Relaxed structures from a DFT study of AlH2F adsorbed on Al/Ir-terminated IrAl(110)

They can include metastable forms and reference structures, such as a clean host or a free molecule. Learned potentials proposed many of the starting structures, and made any amorphous part.

A slab (Al33FH2Ir32), relaxed in rev-vdW-DF2 with the first 32 atoms held:
68
Lattice="10.4141 0 0 -3.4714 9.8185 0 0 0 22.5" pbc="T T F"
Ir 0.868 1.227 6
Al 3.471 1.227 6
Ir 6.075 1.227 6
Al 8.678 1.227 6
Al 0 3.682 6
Ir 2.603 3.682 6
Al 5.207 3.682 6
Ir 7.81 3.682 6
Ir -0.868 6.136 6
Al 1.736 6.136 6
Ir 4.339 6.136 6
Al 6.943 6.136 6
Al -1.736 8.591 6
Ir 0.868 8.591 6
Al 3.471 8.591 6
Ir 6.075 8.591 6
Al 0 0 8.126
Ir 2.603 0 8.126
Al 5.207 0 8.126
Ir 7.81 0 8.126
Ir -0.868 2.455 8.126
Al 1.736 2.455 8.126
Ir 4.339 2.455 8.126
Al 6.943 2.455 8.126
Al -1.736 4.909 8.126
Ir 0.868 4.909 8.126
Al 3.471 4.909 8.126
Ir 6.075 4.909 8.126
Ir -2.603 7.364 8.126
Al 0 7.364 8.126
Ir 2.603 7.364 8.126
Al 5.207 7.364 8.126
Ir 6.082 1.222 10.193
Ir 0.841 1.257 10.236
Ir 2.588 3.687 10.217
Ir 7.848 3.655 10.22
Ir -0.859 6.136 10.199
Ir 4.336 6.137 10.198
Ir 0.867 8.591 10.195
Ir 6.068 8.594 10.197
Al 3.468 1.228 10.276
Al 8.668 1.212 10.279
Al 0.008 3.69 10.306
Al 5.212 3.684 10.251
Al 1.744 6.15 10.252
Al 6.943 6.131 10.273
Al -1.742 8.591 10.254
Al 3.464 8.584 10.267
Ir 4.375 2.473 12.256
Ir 0.852 4.929 12.332
Ir 6.048 4.903 12.267
Ir 2.584 7.354 12.275
Ir 7.8 7.385 12.27
Ir -0.884 9.783 12.26
Ir 4.31 9.789 12.273
Ir 9.474 2.463 12.428
Al 10.405 0.002 12.473
Al 6.924 2.46 12.529
Al 3.445 4.898 12.543
Al 8.63 4.962 12.472
Al 5.198 7.345 12.516
Al 1.71 9.816 12.499
Al 1.855 2.401 12.645
Al -0.019 7.347 12.565
H 9.553 2.005 14.004
H 1.651 2.536 14.431
Al 0.331 3.65 14.36
F -0.203 4.015 15.89

A slab (Al33FH2Ir32), relaxed in rev-vdW-DF2 with the first 32 atoms held:
68
Lattice="10.4141 0 0 -3.4714 9.8185 0 0 0 22.5" pbc="T T F"
Ir 0.868 1.227 6
Al 3.471 1.227 6
Ir 6.075 1.227 6
Al 8.678 1.227 6
Al 0 3.682 6
Ir 2.603 3.682 6
Al 5.207 3.682 6
Ir 7.81 3.682 6
Ir -0.868 6.136 6
Al 1.736 6.136 6
Ir 4.339 6.136 6
Al 6.943 6.136 6
Al -1.736 8.591 6
Ir 0.868 8.591 6
Al 3.471 8.591 6
Ir 6.075 8.591 6
Al 0 0 8.126
Ir 2.603 0 8.126
Al 5.207 0 8.126
Ir 7.81 0 8.126
Ir -0.868 2.455 8.126
Al 1.736 2.455 8.126
Ir 4.339 2.455 8.126
Al 6.943 2.455 8.126
Al -1.736 4.909 8.126
Ir 0.868 4.909 8.126
Al 3.471 4.909 8.126
Ir 6.075 4.909 8.126
Ir -2.603 7.364 8.126
Al 0 7.364 8.126
Ir 2.603 7.364 8.126
Al 5.207 7.364 8.126
Ir 0.907 1.193 10.227
Ir 6.03 1.262 10.24
Ir 2.649 3.656 10.227
Ir 7.812 3.679 10.199
Ir -0.864 6.136 10.199
Ir 4.347 6.131 10.194
Ir 0.82 8.621 10.24
Ir 6.083 8.585 10.194
Al 3.469 1.229 10.299
Al 8.678 1.226 10.259
Al 0.001 3.681 10.269
Al 5.23 3.705 10.28
Al 1.737 6.138 10.259
Al 6.949 6.132 10.258
Al -1.749 8.562 10.28
Al 3.474 8.589 10.267
Ir 9.547 2.433 12.267
Ir 0.888 4.915 12.267
Ir 6.119 4.938 12.284
Ir 2.62 7.331 12.269
Ir 7.798 7.313 12.283
Ir 4.376 9.814 12.268
Al 1.675 2.498 12.396
Al 1.844 9.742 12.399
Ir 4.398 2.468 12.476
Al 6.996 2.458 12.526
Al 3.486 4.939 12.476
Al 0.014 7.312 12.526
Ir -0.861 9.759 12.476
Al 6.92 9.794 12.476
Al -1.699 4.883 12.556
Al 5.204 7.366 12.557
H 4.191 3.114 13.974
H -1.538 9.738 13.975
Al 3.656 1.097 14.331
F 3.636 1.113 15.983

A slab (Al33FH2Ir32), relaxed in rev-vdW-DF2 with the first 32 atoms held:
68
Lattice="10.4141 0 0 -3.4714 9.8185 0 0 0 22.5" pbc="T T F"
Ir 0.868 1.227 6
Al 3.471 1.227 6
Ir 6.075 1.227 6
Al 8.678 1.227 6
Al 0 3.682 6
Ir 2.603 3.682 6
Al 5.207 3.682 6
Ir 7.81 3.682 6
Ir -0.868 6.136 6
Al 1.736 6.136 6
Ir 4.339 6.136 6
Al 6.943 6.136 6
Al -1.736 8.591 6
Ir 0.868 8.591 6
Al 3.471 8.591 6
Ir 6.075 8.591 6
Al 0 0 8.126
Ir 2.603 0 8.126
Al 5.207 0 8.126
Ir 7.81 0 8.126
Ir -0.868 2.455 8.126
Al 1.736 2.455 8.126
Ir 4.339 2.455 8.126
Al 6.943 2.455 8.126
Al -1.736 4.909 8.126
Ir 0.868 4.909 8.126
Al 3.471 4.909 8.126
Ir 6.075 4.909 8.126
Ir -2.603 7.364 8.126
Al 0 7.364 8.126
Ir 2.603 7.364 8.126
Al 5.207 7.364 8.126
Ir 6.087 1.22 10.212
Ir 0.829 1.253 10.217
Ir 2.598 3.687 10.193
Ir 7.843 3.651 10.232
Ir -0.86 6.133 10.197
Ir 4.339 6.138 10.193
Ir 0.87 8.59 10.197
Ir 6.065 8.593 10.197
Al 3.468 1.226 10.25
Al 8.662 1.219 10.312
Al 0.009 3.697 10.286
Al 5.217 3.679 10.278
Al 1.743 6.144 10.265
Al 6.95 6.135 10.251
Al -1.734 8.595 10.272
Al 3.464 8.582 10.259
Ir 2.629 0.013 12.264
Ir 4.31 2.438 12.257
Ir 0.897 4.943 12.274
Ir 6.092 4.947 12.258
Ir 7.816 7.34 12.266
Ir 2.618 7.373 12.275
Ir 4.35 9.81 12.347
Ir -0.824 2.455 12.443
Al -3.425 9.767 12.443
Al 5.233 0.012 12.537
Al 1.747 2.455 12.511
Al -1.729 4.906 12.485
Al 3.501 4.912 12.502
Al 0.003 7.387 12.515
Al 5.218 7.386 12.558
Al 6.829 2.521 12.712
H -0.741 2.77 14.051
Al 8.449 1.146 14.443
F 7.065 2.323 14.592
H 9.012 0.762 15.869

A slab (Al33FH2Ir32), relaxed in rev-vdW-DF2 with the first 32 atoms held:
68
Lattice="10.4141 0 0 -3.4714 9.8185 0 0 0 22.5" pbc="T T F"
Ir 0.868 1.227 6
Al 3.471 1.227 6
Ir 6.075 1.227 6
Al 8.678 1.227 6
Al 0 3.682 6
Ir 2.603 3.682 6
Al 5.207 3.682 6
Ir 7.81 3.682 6
Ir -0.868 6.136 6
Al 1.736 6.136 6
Ir 4.339 6.136 6
Al 6.943 6.136 6
Al -1.736 8.591 6
Ir 0.868 8.591 6
Al 3.471 8.591 6
Ir 6.075 8.591 6
Al 0 0 8.126
Ir 2.603 0 8.126
Al 5.207 0 8.126
Ir 7.81 0 8.126
Ir -0.868 2.455 8.126
Al 1.736 2.455 8.126
Ir 4.339 2.455 8.126
Al 6.943 2.455 8.126
Al -1.736 4.909 8.126
Ir 0.868 4.909 8.126
Al 3.471 4.909 8.126
Ir 6.075 4.909 8.126
Ir -2.603 7.364 8.126
Al 0 7.364 8.126
Ir 2.603 7.364 8.126
Al 5.207 7.364 8.126
Ir 6.119 1.192 10.24
Ir 0.828 1.262 10.227
Ir 2.596 3.688 10.194
Ir 7.858 3.652 10.24
Ir -0.872 6.137 10.199
Ir 4.331 6.142 10.194
Ir 0.866 8.595 10.199
Ir 6.029 8.617 10.227
Al 3.472 1.229 10.259
Al 8.68 1.226 10.298
Al 0.013 3.712 10.28
Al 5.204 3.684 10.268
Al 1.73 6.141 10.258
Al 6.942 6.135 10.259
Al -1.737 8.592 10.269
Al 3.448 8.568 10.28
Ir 2.603 0.022 12.267
Ir 4.302 2.459 12.268
Ir 6.059 4.942 12.269
Ir 0.88 4.96 12.283
Ir 2.559 7.335 12.283
Ir 7.79 7.357 12.267
Al 6.834 2.531 12.399
Al -3.41 9.775 12.396
Ir -0.875 2.514 12.476
Al 1.758 2.479 12.477
Al -1.75 4.961 12.525
Al 5.191 7.334 12.477
Al 1.682 9.815 12.526
Ir 4.281 9.805 12.475
Al 3.475 4.907 12.557
Al -0.038 7.391 12.556
H -0.203 2.541 13.977
H 4.482 9.161 13.975
Al 8.494 1.358 14.331
F 8.512 1.343 15.982

A slab (Al33FH2Ir32), relaxed in rev-vdW-DF2 with the first 32 atoms held:
68
Lattice="10.4141 0 0 -3.4714 9.8185 0 0 0 22.5" pbc="T T F"
Ir 0.868 1.227 6
Al 3.471 1.227 6
Ir 6.075 1.227 6
Al 8.678 1.227 6
Al 0 3.682 6
Ir 2.603 3.682 6
Al 5.207 3.682 6
Ir 7.81 3.682 6
Ir -0.868 6.136 6
Al 1.736 6.136 6
Ir 4.339 6.136 6
Al 6.943 6.136 6
Al -1.736 8.591 6
Ir 0.868 8.591 6
Al 3.471 8.591 6
Ir 6.075 8.591 6
Al 0 0 8.126
Ir 2.603 0 8.126
Al 5.207 0 8.126
Ir 7.81 0 8.126
Ir -0.868 2.455 8.126
Al 1.736 2.455 8.126
Ir 4.339 2.455 8.126
Al 6.943 2.455 8.126
Al -1.736 4.909 8.126
Ir 0.868 4.909 8.126
Al 3.471 4.909 8.126
Ir 6.075 4.909 8.126
Ir -2.603 7.364 8.126
Al 0 7.364 8.126
Ir 2.603 7.364 8.126
Al 5.207 7.364 8.126
Ir 0.866 1.227 10.194
Ir 6.062 1.234 10.216
Ir 2.619 3.673 10.19
Ir 7.812 3.682 10.204
Ir -0.867 6.138 10.198
Ir 4.342 6.134 10.195
Ir 0.87 8.59 10.21
Ir 6.078 8.59 10.189
Al 3.47 1.214 10.28
Al 8.669 1.237 10.27
Al 0.006 3.685 10.262
Al 5.222 3.684 10.279
Al 1.735 6.127 10.262
Al 6.948 6.139 10.267
Al -1.737 8.585 10.265
Al 3.463 8.594 10.267
Ir 7.808 0.003 12.246
Ir -0.864 2.471 12.268
Ir 4.329 2.453 12.315
Ir 0.869 4.906 12.268
Ir 6.095 4.921 12.267
Ir 2.6 7.339 12.263
Ir 7.807 7.369 12.276
Ir -0.886 9.795 12.266
Al 10.406 0.005 12.502
Al 1.749 2.465 12.502
Al -1.726 4.919 12.526
Al 3.469 4.881 12.514
Al -0.006 7.35 12.522
Al 5.207 7.367 12.487
Al 1.734 9.78 12.7
Al 6.976 2.473 12.771
H 5.239 0.138 14.477
F 6.68 2.345 14.637
Al 4.916 1.844 14.652
H 4.253 2.125 16.058

A slab (Al33FH2Ir32), relaxed in rev-vdW-DF2 with the first 32 atoms held:
68
Lattice="10.4141 0 0 -3.4714 9.8185 0 0 0 22.5" pbc="T T F"
Ir 0.868 1.227 6
Al 3.471 1.227 6
Ir 6.075 1.227 6
Al 8.678 1.227 6
Al 0 3.682 6
Ir 2.603 3.682 6
Al 5.207 3.682 6
Ir 7.81 3.682 6
Ir -0.868 6.136 6
Al 1.736 6.136 6
Ir 4.339 6.136 6
Al 6.943 6.136 6
Al -1.736 8.591 6
Ir 0.868 8.591 6
Al 3.471 8.591 6
Ir 6.075 8.591 6
Al 0 0 8.126
Ir 2.603 0 8.126
Al 5.207 0 8.126
Ir 7.81 0 8.126
Ir -0.868 2.455 8.126
Al 1.736 2.455 8.126
Ir 4.339 2.455 8.126
Al 6.943 2.455 8.126
Al -1.736 4.909 8.126
Ir 0.868 4.909 8.126
Al 3.471 4.909 8.126
Ir 6.075 4.909 8.126
Ir -2.603 7.364 8.126
Al 0 7.364 8.126
Ir 2.603 7.364 8.126
Al 5.207 7.364 8.126
Ir 6.073 1.23 10.199
Ir 0.823 1.253 10.227
Ir 7.855 3.647 10.24
Ir 2.564 3.716 10.227
Ir -0.82 6.106 10.24
Ir 4.332 6.142 10.194
Ir 0.864 8.591 10.199
Ir 6.067 8.596 10.194
Al 3.47 1.228 10.269
Al 8.655 1.205 10.28
Al 0.002 3.68 10.299
Al 5.208 3.683 10.259
Al 6.94 6.139 10.268
Al 1.749 6.166 10.28
Al -1.737 8.59 10.259
Al 3.465 8.595 10.259
Ir 4.338 2.476 12.268
Ir 6.038 4.914 12.269
Ir 2.616 7.414 12.284
Ir 7.794 7.397 12.269
Ir -0.888 9.813 12.267
Ir 4.296 9.79 12.284
Al 1.797 2.412 12.395
Al 8.57 4.986 12.399
Ir 9.488 2.442 12.475
Al 6.889 2.451 12.526
Al 3.494 4.934 12.476
Ir 0.86 4.968 12.475
Al -0.015 7.416 12.526
Al 6.927 9.788 12.475
Al 5.17 0.026 12.556
Al 5.209 7.362 12.557
H 9.701 1.798 13.973
H 1.536 4.983 13.974
Al -0.182 3.81 14.33
F -0.163 3.796 15.982
